Relaxed crystal structures

In2AlBi3 (I-4m2), relaxed in r2SCAN+rVV10:
{"group": "I-4m2", "cell": {"a": 4.653, "c": 19.809}, "sites": [["In", "4e", 0, 0, 0.3365], ["Al", "2a", 0, 0, 0], ["Bi", "2c", 0, 0.5, 0.25], ["Bi", "4f", 0, 0.5, 0.5763]]}

Ga2AlSb3 (I-4m2), relaxed in r2SCAN+rVV10:
{"group": "I-4m2", "cell": {"a": 4.33, "c": 18.367}, "sites": [["Ga", "4e", 0, 0, 0.3328], ["Al", "2a", 0, 0, 0], ["Sb", "2c", 0, 0.5, 0.25], ["Sb", "4f", 0, 0.5, 0.5841]]}
